Relaxed structures: Cmcm YGe3(010) on Fm-3m HfN(100)

5 cells of YGe3(010) on 8 of HfN(100), with [201] along [001]; the film is strained by +3.9% and +1.0% in the plane and −1.3% along its normal. The learned potential PET-MAD placed the film on the substrate, for up to three pairs of terminations. DFT then relaxed up to 6 Å on each side of the interface, with the rest of the substrate held and the rest of the film rigid, and the same atoms of each slab alone.

The interface (60 Ge, 48 Hf, 48 N and 20 Y atoms), relaxed in r2SCAN+rVV10:
176
Lattice="6.3839 6.3839 0 -6.3839 6.3839 0 0 0 46.08" pbc="T T F"
N -3.185 3.192 6.514
N 0.007 3.192 6.514
N -6.377 6.384 6.514
N -3.185 6.384 6.514
N 0.007 6.384 6.514
N 3.198 6.384 6.514
N -3.185 9.576 6.514
N 0.007 9.576 6.514
Hf -1.591 1.596 6.715
Hf -4.783 4.788 6.715
Hf -1.591 4.788 6.715
Hf 1.601 4.788 6.715
Hf -4.783 7.98 6.715
Hf -1.591 7.98 6.715
Hf 1.601 7.98 6.715
Hf -1.591 11.172 6.715
N -1.592 1.595 8.853
Hf -3.19 3.191 8.875
Hf 0.002 3.191 8.875
N -4.784 4.787 8.853
N -1.592 4.787 8.853
N 1.6 4.787 8.853
Hf -6.382 6.383 8.875
Hf -3.19 6.383 8.875
Hf 0.002 6.383 8.875
Hf 3.194 6.383 8.875
N -4.784 7.979 8.853
N -1.592 7.979 8.853
N 1.6 7.979 8.853
Hf -3.19 9.575 8.875
Hf 0.002 9.575 8.875
N -1.592 11.171 8.853
N 0 0 11.127
Hf -1.596 1.596 11.127
Hf 1.596 1.596 11.127
N -3.192 3.192 11.127
N 0 3.192 11.127
N 3.192 3.192 11.127
Hf -4.788 4.788 11.127
Hf -1.596 4.788 11.127
Hf 1.596 4.788 11.127
Hf 4.788 4.788 11.127
N -3.192 6.384 11.127
N 0 6.384 11.127
N 3.192 6.384 11.127
Hf -1.596 7.98 11.127
Hf 1.596 7.98 11.127
N 0 9.576 11.127
Hf -3.194 3.194 13.384
Hf 0 3.192 13.403
N -4.788 4.79 13.362
N -1.598 4.789 13.361
N 1.597 4.789 13.36
N 4.786 4.788 13.361
Hf -6.383 6.383 13.384
Hf -3.192 6.384 13.376
Hf -0.001 6.385 13.384
Hf 3.192 6.384 13.371
N -4.787 7.98 13.361
N -1.596 7.978 13.362
N 1.598 7.98 13.361
N 4.787 7.979 13.36
Hf -3.191 9.574 13.384
Hf 0 9.576 13.403
N -0.002 0.003 15.723
N 0 3.192 15.721
Hf -4.779 4.803 15.68
Hf -1.611 4.799 15.676
Hf 1.612 4.805 15.676
Hf 4.773 4.802 15.68
N -3.192 6.384 15.702
N 0.001 6.381 15.723
N 3.191 6.384 15.69
Hf -4.774 7.969 15.675
Hf -1.606 7.965 15.68
Hf 1.61 7.965 15.681
Hf 4.771 7.963 15.676
N -3.19 9.575 15.723
N -0.001 9.576 15.729
N 3.189 9.577 15.723
N -1.567 1.574 17.808
N 1.619 1.642 17.815
N -1.62 4.742 17.815
N 1.566 4.81 17.808
N -1.54 7.953 17.813
N 1.622 8.018 17.81
N -1.624 11.134 17.809
N 1.54 11.198 17.812
Hf -0.001 3.192 17.995
Hf -0.001 9.576 18.02
Hf -0.001 0.013 18.197
Hf 0.001 6.37 18.198
Hf -3.183 9.575 18.195
Hf 3.181 9.578 18.196
Hf -3.192 6.384 18.461
Hf 3.192 6.383 18.502
Ge -0.002 3.198 20.702
Ge 2.694 4.424 20.729
Ge -3.758 4.489 20.691
Ge -1.327 5.819 20.728
Ge 5.172 5.879 20.69
Ge -5.056 6.949 20.728
Ge 1.218 6.881 20.691
Ge -2.625 8.283 20.69
Ge 3.694 8.352 20.729
Ge -0.006 9.587 20.74
Y 1.879 2.557 22.981
Y -1.878 3.834 22.984
Y 3.194 6.388 22.954
Y -0.636 7.692 22.987
Y 0.638 11.467 22.992
Ge -0.637 1.263 23.933
Ge 0.641 5.128 23.933
Ge -3.19 6.387 23.905
Ge 1.931 8.947 23.927
Ge -1.929 10.21 23.927
Ge 2.555 4.472 25.496
Ge -1.275 5.749 25.496
Ge -5.105 7.026 25.496
Ge 3.832 8.303 25.496
Ge 0.002 9.579 25.496
Y 0.002 3.196 26.426
Y -3.829 4.472 26.426
Y 5.109 5.749 26.426
Y 1.279 7.026 26.426
Y -2.552 8.303 26.426
Ge -0.637 1.28 28.641
Ge 0.64 5.111 28.641
Ge -3.191 6.387 28.641
Ge 1.916 8.941 28.641
Ge -1.914 10.218 28.641
Ge 1.917 2.555 28.677
Ge -1.913 3.832 28.677
Ge 3.194 6.385 28.677
Ge -0.637 7.662 28.677
Ge 0.64 11.492 28.677
Ge -0.634 1.28 31.109
Ge 1.919 2.558 31.145
Ge -1.911 3.835 31.145
Ge 0.643 5.111 31.109
Ge -3.188 6.388 31.109
Ge 3.196 6.388 31.145
Ge -0.634 7.665 31.145
Ge 1.919 8.941 31.109
Ge -1.911 10.218 31.109
Ge 0.642 11.496 31.145
Y 2.557 4.473 33.361
Y -1.274 5.749 33.361
Y -5.104 7.026 33.361
Y 3.834 8.303 33.361
Y 0.003 9.58 33.361
Ge 0.003 3.197 34.29
Ge -3.827 4.474 34.29
Ge 5.111 5.75 34.29
Ge 1.28 7.027 34.29
Ge -2.55 8.304 34.29
Ge 1.907 2.533 35.794
Ge -1.924 3.81 35.794
Ge 3.183 6.364 35.794
Ge -0.647 7.64 35.794
Ge 0.63 11.471 35.794
Y -0.671 1.281 36.892
Y 0.606 5.111 36.892
Y -3.224 6.388 36.892
Y 1.883 8.942 36.892
Y -1.948 10.219 36.892
Ge 1.741 2.618 38.255
Ge -2.089 3.894 38.255
Ge 3.018 6.448 38.255
Ge -0.813 7.725 38.255
Ge 0.464 11.555 38.255
Ge 2.713 4.423 39.604
Ge -1.117 5.7 39.604
Ge -4.948 6.976 39.604
Ge 3.99 8.253 39.604
Ge 0.159 9.53 39.604

The strained slab of Cmcm YGe3(010) alone (60 Ge and 20 Y atoms), relaxed in r2SCAN+rVV10:
80
Lattice="6.3839 6.3839 0 -6.3839 6.3839 0 0 0 33.6" pbc="T T F"
Ge 0.589 3.002 7.12
Ge -3.763 4.449 7.056
Ge 4.515 5.946 7.115
Ge 2 6.753 7.104
Ge -3.275 8.579 7.095
Ge 0.547 5.167 8.407
Ge -3.251 6.403 8.406
Ge 1.911 8.934 8.402
Ge -1.842 10.17 8.409
Ge -0.654 1.291 8.459
Y 0.605 11.476 9.75
Y -1.885 3.848 9.764
Y -0.644 7.662 9.762
Y 1.903 2.555 9.937
Y 3.201 6.389 9.937
Ge -0.636 1.274 10.919
Ge 0.671 5.126 10.902
Ge -3.213 6.358 10.896
Ge 1.937 8.963 10.896
Ge -1.947 10.198 10.902
Ge 2.556 4.472 12.412
Ge -1.274 5.749 12.412
Ge -5.104 7.025 12.412
Ge 3.833 8.302 12.412
Ge 0.003 9.579 12.412
Y 0.003 3.195 13.342
Y -3.828 4.472 13.342
Y 5.11 5.749 13.342
Y 1.279 7.025 13.342
Y -2.551 8.302 13.342
Ge -0.636 1.28 15.557
Ge 1.918 2.554 15.593
Ge -1.913 3.831 15.593
Ge 0.64 5.11 15.557
Ge -3.19 6.387 15.557
Ge 3.195 6.385 15.593
Ge -0.636 7.661 15.593
Ge 1.917 8.94 15.557
Ge -1.913 10.217 15.557
Ge 0.641 11.492 15.593
Ge -0.633 1.28 18.025
Ge 0.643 5.11 18.025
Ge -3.187 6.387 18.025
Ge 1.92 8.941 18.025
Ge -1.91 10.217 18.025
Ge 1.92 2.558 18.061
Ge -1.91 3.834 18.061
Ge 3.197 6.388 18.061
Ge -0.634 7.665 18.061
Ge 0.643 11.495 18.061
Y 2.558 4.472 20.277
Y -1.273 5.749 20.277
Y -5.103 7.026 20.277
Y 3.834 8.302 20.277
Y 0.004 9.579 20.277
Ge 0.004 3.196 21.206
Ge -3.826 4.473 21.206
Ge 5.111 5.75 21.206
Ge 1.281 7.027 21.206
Ge -2.549 8.303 21.206
Ge 1.907 2.533 22.71
Ge -1.923 3.809 22.71
Ge 3.184 6.363 22.71
Ge -0.646 7.64 22.71
Ge 0.631 11.47 22.71
Y -0.67 1.281 23.808
Y 0.607 5.111 23.808
Y -3.224 6.388 23.808
Y 1.883 8.941 23.808
Y -1.947 10.218 23.808
Ge 1.742 2.617 25.172
Ge -2.089 3.894 25.172
Ge 3.018 6.447 25.172
Ge -0.812 7.724 25.172
Ge 0.465 11.555 25.172
Ge 2.714 4.422 26.52
Ge -1.116 5.699 26.52
Ge -4.947 6.976 26.52
Ge 3.991 8.253 26.52
Ge 0.16 9.529 26.52

The interface (60 Ge, 48 Hf, 48 N and 20 Y atoms), relaxed in r2SCAN+rVV10:
176
Lattice="6.3839 6.3839 0 -6.3839 6.3839 0 0 0 46.08" pbc="T T F"
N -3.185 3.192 6.929
N 0.007 3.192 6.929
N -6.377 6.384 6.929
N -3.185 6.384 6.929
N 0.007 6.384 6.929
N 3.198 6.384 6.929
N -3.185 9.576 6.929
N 0.007 9.576 6.929
Hf -1.591 1.596 7.131
Hf -4.783 4.788 7.131
Hf -1.591 4.788 7.131
Hf 1.601 4.788 7.131
Hf -4.783 7.98 7.131
Hf -1.591 7.98 7.131
Hf 1.601 7.98 7.131
Hf -1.591 11.172 7.131
N -1.592 1.595 9.269
Hf -3.19 3.191 9.29
Hf 0.002 3.191 9.29
N -4.784 4.787 9.269
N -1.592 4.787 9.269
N 1.6 4.787 9.269
Hf -6.382 6.383 9.29
Hf -3.19 6.383 9.29
Hf 0.002 6.383 9.29
Hf 3.194 6.383 9.29
N -4.784 7.979 9.269
N -1.592 7.979 9.269
N 1.6 7.979 9.269
Hf -3.19 9.575 9.29
Hf 0.002 9.575 9.29
N -1.592 11.171 9.269
N 0 0 11.542
Hf -1.596 1.596 11.542
Hf 1.596 1.596 11.542
N -3.192 3.192 11.542
N 0 3.192 11.542
N 3.192 3.192 11.542
Hf -4.788 4.788 11.542
Hf -1.596 4.788 11.542
Hf 1.596 4.788 11.542
Hf 4.788 4.788 11.542
N -3.192 6.384 11.542
N 0 6.384 11.542
N 3.192 6.384 11.542
Hf -1.596 7.98 11.542
Hf 1.596 7.98 11.542
N 0 9.576 11.542
Hf 0 0 13.804
N -1.597 1.597 13.759
N 1.594 1.595 13.758
Hf -0.001 3.192 13.786
Hf 3.191 3.193 13.804
N -1.596 4.788 13.759
N 1.596 4.787 13.759
Hf -3.193 6.383 13.827
Hf -0.001 6.383 13.804
Hf 3.191 6.384 13.826
N -1.597 7.982 13.76
N 1.593 7.98 13.761
Hf 0 9.576 13.787
Hf 3.191 9.575 13.804
N -1.595 11.172 13.761
N 1.595 11.171 13.761
Hf -1.579 1.614 16.06
Hf 1.577 1.613 16.057
N -0.001 3.192 16.106
Hf -1.58 4.769 16.059
Hf 1.577 4.769 16.058
N 0 6.384 16.148
N 6.381 6.384 16.149
Hf -1.579 7.997 16.06
Hf 1.578 7.997 16.064
N -3.191 9.575 16.148
N -0.001 9.576 16.105
N 3.189 9.577 16.148
Hf -1.579 11.157 16.062
Hf 1.576 11.154 16.062
N -3.193 6.383 16.153
N 3.191 6.385 16.157
N 1.571 1.574 18.215
N -1.575 4.811 18.216
N 1.621 4.762 18.214
N 4.813 4.813 18.22
N -1.619 8.002 18.224
N 1.57 7.955 18.222
N 4.76 8.005 18.214
N 1.615 11.15 18.224
Hf -3.189 6.386 18.366
Hf 3.192 6.387 18.376
Hf 3.188 3.195 18.498
Hf -6.381 6.385 18.507
Hf -0.001 6.378 18.502
Hf 3.19 9.576 18.506
Hf 0 3.187 18.884
Hf -0.007 9.579 18.895
Ge -0.654 1.246 21
Ge 1.948 2.54 21.013
Ge -1.923 3.777 21.013
Ge 0.585 5.128 21.003
Ge -0.529 7.614 21.026
Ge 1.943 9.055 21.012
Ge -1.999 10.157 21.013
Ge 0.592 11.531 21.031
Ge 3.247 6.316 21.094
Ge -3.297 6.382 21.077
Ge 1.932 8.986 23.449
Ge -0.591 1.302 23.457
Ge 1.845 2.603 23.474
Ge -1.895 3.77 23.469
Ge 0.583 5.067 23.457
Ge -3.207 6.365 23.487
Ge 3.153 6.389 23.503
Ge -0.611 7.632 23.466
Ge -1.955 10.104 23.457
Ge 0.524 11.511 23.478
Y 2.55 4.453 25.662
Y -1.281 5.73 25.662
Y -5.111 7.007 25.662
Y 3.826 8.283 25.662
Y -0.004 9.56 25.662
Ge -0.004 3.177 26.591
Ge -3.834 4.454 26.591
Ge 5.103 5.731 26.591
Ge 1.273 7.008 26.591
Ge -2.557 8.284 26.591
Ge 1.91 2.538 28.181
Ge -1.92 3.814 28.181
Ge 3.187 6.368 28.181
Ge -0.644 7.645 28.181
Ge 0.633 11.475 28.181
Y -0.644 1.261 29.111
Y 0.633 5.091 29.111
Y -3.197 6.368 29.111
Y 1.91 8.922 29.111
Y -1.921 10.198 29.111
Ge -0.006 3.176 31.327
Ge -3.836 4.453 31.327
Ge 5.101 5.729 31.327
Ge 1.271 7.006 31.327
Ge -2.56 8.283 31.327
Ge 2.548 4.45 31.363
Ge -1.282 5.727 31.363
Ge -5.112 7.004 31.363
Ge 3.825 8.281 31.363
Ge -0.005 9.558 31.363
Ge -0.003 3.176 33.794
Ge -3.833 4.453 33.794
Ge 2.551 4.454 33.83
Ge -1.28 5.731 33.83
Ge 5.104 5.73 33.794
Ge -5.11 7.007 33.83
Ge 1.274 7.006 33.794
Ge -2.556 8.283 33.794
Ge 3.827 8.284 33.83
Ge -0.003 9.561 33.83
Y 1.911 2.537 36.014
Y -1.919 3.813 36.014
Y 3.188 6.367 36.014
Y -0.643 7.644 36.014
Y 0.634 11.474 36.014
Ge -0.64 1.262 36.965
Ge 0.636 5.093 36.965
Ge -3.194 6.37 36.965
Ge 1.913 8.923 36.965
Ge -1.917 10.2 36.965
Ge 2.55 4.456 38.694
Ge -1.28 5.733 38.694
Ge -5.111 7.009 38.694
Ge 3.827 8.286 38.694
Ge -0.003 9.563 38.694
Y -0.004 3.181 39.151
Y -3.834 4.458 39.151
Y 5.104 5.735 39.151
Y 1.273 7.011 39.151
Y -2.557 8.288 39.151

The strained slab of Cmcm YGe3(010) alone (60 Ge and 20 Y atoms), relaxed in r2SCAN+rVV10:
80
Lattice="6.3839 6.3839 0 -6.3839 6.3839 0 0 0 32" pbc="T T F"
Ge -0.563 1.238 6.889
Ge 1.986 2.52 6.916
Ge -1.854 3.793 6.917
Ge 0.72 5.067 6.888
Ge -3.123 6.338 6.888
Ge 3.258 6.344 6.916
Ge -0.567 7.624 6.916
Ge 1.993 8.9 6.889
Ge -1.848 10.171 6.888
Ge 0.719 11.451 6.916
Ge -0.562 1.241 9.352
Ge 1.994 2.511 9.382
Ge -1.829 3.792 9.382
Ge 0.712 5.07 9.35
Ge 3.276 6.347 9.382
Ge -3.113 6.354 9.351
Ge -0.559 7.62 9.382
Ge 1.99 8.899 9.35
Ge -1.837 10.183 9.35
Ge 0.711 11.451 9.382
Y 2.632 4.43 11.637
Y -1.199 5.707 11.637
Y -5.029 6.984 11.637
Y 3.909 8.261 11.637
Y 0.078 9.538 11.637
Ge 0.078 3.155 12.566
Ge -3.752 4.431 12.566
Ge 5.186 5.708 12.566
Ge 1.355 6.985 12.566
Ge -2.475 8.262 12.566
Ge 1.992 2.515 14.156
Ge -1.838 3.792 14.156
Ge 3.269 6.345 14.156
Ge -0.561 7.622 14.156
Ge 0.715 11.453 14.156
Y -0.562 1.238 15.086
Y 0.715 5.069 15.086
Y -3.115 6.345 15.086
Y 1.992 8.899 15.086
Y -1.838 10.176 15.086
Ge 0.076 3.153 17.302
Ge -3.754 4.43 17.302
Ge 2.63 4.428 17.337
Ge -1.2 5.705 17.337
Ge 5.183 5.707 17.302
Ge -5.03 6.981 17.337
Ge 1.353 6.984 17.302
Ge -2.477 8.26 17.302
Ge 3.907 8.258 17.337
Ge 0.077 9.535 17.337
Ge 0.079 3.154 19.769
Ge -3.751 4.43 19.769
Ge 2.633 4.431 19.805
Ge -1.198 5.708 19.805
Ge 5.186 5.707 19.769
Ge -5.028 6.985 19.805
Ge 1.356 6.984 19.769
Ge -2.474 8.261 19.769
Ge 3.909 8.262 19.805
Ge 0.079 9.538 19.805
Y 1.993 2.514 21.989
Y -1.837 3.791 21.989
Y 3.27 6.344 21.989
Y -0.56 7.621 21.989
Y 0.716 11.451 21.989
Ge -0.558 1.24 22.94
Ge 0.718 5.07 22.94
Ge -3.112 6.347 22.94
Ge 1.995 8.9 22.94
Ge -1.835 10.177 22.94
Ge 2.632 4.433 24.669
Ge -1.198 5.71 24.669
Ge -5.028 6.987 24.669
Ge 3.909 8.264 24.669
Ge 0.079 9.54 24.669
Y 0.079 3.158 25.126
Y -3.752 4.435 25.126
Y 5.186 5.712 25.126
Y 1.355 6.989 25.126
Y -2.475 8.266 25.126

The interface (60 Ge, 48 Hf, 48 N and 20 Y atoms), relaxed in r2SCAN+rVV10:
176
Lattice="6.3839 6.3839 0 -6.3839 6.3839 0 0 0 46.08" pbc="T T F"
N -3.185 3.192 6.857
N 0.007 3.192 6.857
N -6.377 6.384 6.857
N -3.185 6.384 6.857
N 0.007 6.384 6.857
N 3.198 6.384 6.857
N -3.185 9.576 6.857
N 0.007 9.576 6.857
Hf -1.591 1.596 7.058
Hf -4.783 4.788 7.058
Hf -1.591 4.788 7.058
Hf 1.601 4.788 7.058
Hf -4.783 7.98 7.058
Hf -1.591 7.98 7.058
Hf 1.601 7.98 7.058
Hf -1.591 11.172 7.058
N -1.592 1.595 9.197
Hf -3.19 3.191 9.218
Hf 0.002 3.191 9.218
N -4.784 4.787 9.197
N -1.592 4.787 9.197
N 1.6 4.787 9.197
Hf -6.382 6.383 9.218
Hf -3.19 6.383 9.218
Hf 0.002 6.383 9.218
Hf 3.194 6.383 9.218
N -4.784 7.979 9.197
N -1.592 7.979 9.197
N 1.6 7.979 9.197
Hf -3.19 9.575 9.218
Hf 0.002 9.575 9.218
N -1.592 11.171 9.197
N 0 0 11.47
Hf -1.596 1.596 11.47
Hf 1.596 1.596 11.47
N -3.192 3.192 11.47
N 0 3.192 11.47
N 3.192 3.192 11.47
Hf -4.788 4.788 11.47
Hf -1.596 4.788 11.47
Hf 1.596 4.788 11.47
Hf 4.788 4.788 11.47
N -3.192 6.384 11.47
N 0 6.384 11.47
N 3.192 6.384 11.47
Hf -1.596 7.98 11.47
Hf 1.596 7.98 11.47
N 0 9.576 11.47
N -1.596 7.981 13.633
N -1.596 1.596 13.717
N 1.585 1.595 13.677
Hf -3.191 3.202 13.749
Hf 0.004 3.199 13.743
Hf 3.18 3.189 13.73
N -4.788 4.789 13.662
N -1.594 4.783 13.671
N 1.596 4.789 13.662
N 4.786 4.795 13.672
Hf -3.193 6.37 13.729
Hf 0.011 6.387 13.73
Hf 3.187 6.379 13.743
N 1.607 7.982 13.677
Hf 0.001 9.59 13.729
Hf 0 12.76 13.749
Hf -1.597 7.983 15.836
Hf -1.549 4.737 15.939
Hf -4.789 4.79 15.917
Hf 1.597 4.79 15.926
Hf 4.741 4.843 15.941
Hf -1.595 1.597 16.04
Hf 1.537 1.562 15.954
N 3.179 3.18 15.991
N -3.183 6.378 15.999
N 0.013 6.399 15.99
Hf 1.655 8.018 15.953
N -0.01 9.585 15.998
N -3.177 3.215 16.098
N 0.017 3.183 16.107
N 3.175 6.397 16.108
N -0.015 12.748 16.099
N -1.596 7.982 17.97
Hf -3.102 6.348 18.131
Hf 0.025 6.485 18.123
Hf -3.217 9.479 18.126
Hf -0.09 9.615 18.131
N -4.788 4.789 18.202
N -1.507 4.82 18.221
N 1.596 4.791 18.228
N 4.699 4.761 18.224
N 1.584 8.079 18.249
N -1.595 1.599 18.339
Hf -3.164 3.262 18.34
N -4.776 7.886 18.251
Hf -0.026 12.702 18.347
Hf 0.078 3.171 18.37
Hf 3.114 6.411 18.375
Ge -1.59 7.986 20.202
Y -1.59 1.606 20.897
Y -4.244 6.982 20.918
Y 1.065 8.998 20.914
Y 3.676 4.178 20.958
Y -0.464 5.414 20.962
Ge -2.954 4.197 21.425
Ge -0.223 11.784 21.425
Ge 0.918 3.008 21.543
Ge 2.29 6.585 21.537
Ge -4.78 4.798 23.109
Ge 0.317 7.299 23.139
Ge -3.493 8.681 23.141
Ge -1.041 3.546 23.182
Ge 4.248 6.049 23.178
Y 0.341 1.001 24.104
Y 1.604 4.798 24.123
Y -2.264 6.112 24.125
Y 2.866 8.595 24.104
Y -0.912 9.868 24.125
Ge 0.964 2.883 26.315
Ge -2.866 4.16 26.315
Ge 2.241 6.714 26.315
Ge -1.59 7.99 26.315
Ge -0.313 11.821 26.315
Ge -1.589 1.604 26.351
Ge 3.518 4.158 26.351
Ge -0.312 5.435 26.351
Ge -4.143 6.712 26.351
Ge 0.964 9.265 26.351
Ge -1.587 1.608 28.819
Ge 0.967 2.884 28.783
Ge -2.864 4.16 28.783
Ge 3.52 4.161 28.819
Ge -0.31 5.438 28.819
Ge -4.141 6.715 28.819
Ge 2.244 6.714 28.783
Ge -1.587 7.991 28.783
Ge 0.967 9.268 28.819
Ge -0.31 11.821 28.783
Y -0.949 3.522 31.035
Y -4.78 4.799 31.035
Y 4.158 6.076 31.035
Y 0.327 7.353 31.035
Y -3.503 8.629 31.035
Ge 0.328 0.97 31.964
Ge 1.605 4.8 31.964
Ge -2.226 6.077 31.964
Ge 2.881 8.63 31.964
Ge -0.949 9.907 31.964
Ge -1.589 1.607 33.554
Ge 3.518 4.16 33.554
Ge -0.312 5.437 33.554
Ge -4.143 6.714 33.554
Ge 0.965 9.268 33.554
Y 0.964 2.884 34.484
Y -2.866 4.16 34.484
Y 2.241 6.714 34.484
Y -1.589 7.991 34.484
Y -0.312 11.821 34.484
Ge 0.307 0.97 36.727
Ge 1.584 4.801 36.727
Ge -2.247 6.077 36.727
Ge 2.86 8.631 36.727
Ge -0.97 9.908 36.727
Ge -0.944 3.533 36.759
Ge -4.774 4.81 36.759
Ge 4.164 6.086 36.759
Ge 0.333 7.363 36.759
Ge -3.497 8.64 36.759
Ge 0.33 0.966 39.227
Ge -0.953 3.521 39.248
Ge -4.783 4.798 39.248
Ge 1.607 4.796 39.227
Ge -2.224 6.073 39.227
Ge 4.154 6.074 39.248
Ge 0.324 7.351 39.248
Ge -3.506 8.628 39.248
Ge 2.883 8.627 39.227
Ge -0.947 9.904 39.227

The strained slab of Cmcm YGe3(010) alone (60 Ge and 20 Y atoms), relaxed in r2SCAN+rVV10:
80
Lattice="6.3839 6.3839 0 -6.3839 6.3839 0 0 0 32" pbc="T T F"
Y -1.583 1.613 6.847
Y 3.523 4.167 6.847
Y -0.307 5.443 6.847
Y -4.137 6.721 6.846
Y 0.97 9.274 6.846
Ge 0.97 2.89 7.359
Ge -2.86 4.167 7.358
Ge 2.247 6.72 7.359
Ge -1.583 7.997 7.359
Ge -0.306 11.828 7.358
Ge -0.946 3.529 9.077
Ge -4.776 4.805 9.076
Ge 4.162 6.082 9.076
Ge 0.331 7.359 9.077
Ge -3.499 8.636 9.077
Y 0.332 0.975 10.007
Y 1.609 4.805 10.007
Y -2.222 6.082 10.007
Y 2.885 8.635 10.007
Y -0.945 9.912 10.007
Ge -1.584 1.61 12.232
Ge 0.968 2.889 12.196
Ge -2.862 4.166 12.196
Ge 3.523 4.164 12.232
Ge -0.308 5.441 12.232
Ge -4.138 6.718 12.232
Ge 2.245 6.72 12.196
Ge -1.585 7.996 12.196
Ge 0.969 9.271 12.232
Ge -0.308 11.827 12.196
Ge -1.582 1.614 14.699
Ge 0.972 2.89 14.664
Ge -2.859 4.166 14.664
Ge 3.525 4.167 14.699
Ge -0.305 5.444 14.699
Ge -4.136 6.721 14.699
Ge 2.248 6.72 14.664
Ge -1.582 7.997 14.664
Ge 0.971 9.274 14.699
Ge -0.305 11.827 14.664
Y -0.945 3.528 16.915
Y -4.775 4.805 16.915
Y 4.162 6.082 16.915
Y 0.332 7.359 16.915
Y -3.498 8.635 16.915
Ge 0.332 0.976 17.845
Ge 1.609 4.806 17.845
Ge -2.221 6.083 17.845
Ge 2.886 8.636 17.845
Ge -0.944 9.913 17.845
Ge -1.584 1.613 19.435
Ge 3.523 4.166 19.435
Ge -0.308 5.443 19.435
Ge -4.138 6.72 19.435
Ge 0.969 9.274 19.435
Y 0.969 2.889 20.365
Y -2.861 4.166 20.365
Y 2.246 6.72 20.365
Y -1.585 7.997 20.365
Y -0.308 11.827 20.365
Ge 0.312 0.976 22.608
Ge -0.939 3.539 22.639
Ge -4.769 4.816 22.639
Ge 1.588 4.806 22.608
Ge -2.242 6.083 22.608
Ge 4.168 6.092 22.639
Ge 0.338 7.369 22.639
Ge -3.492 8.646 22.639
Ge 2.865 8.637 22.608
Ge -0.965 9.914 22.608
Ge 0.334 0.972 25.108
Ge -0.948 3.527 25.128
Ge -4.778 4.803 25.128
Ge 1.611 4.802 25.108
Ge -2.219 6.079 25.108
Ge 4.159 6.08 25.128
Ge 0.329 7.357 25.128
Ge -3.502 8.634 25.128
Ge 2.888 8.633 25.108
Ge -0.942 9.909 25.108
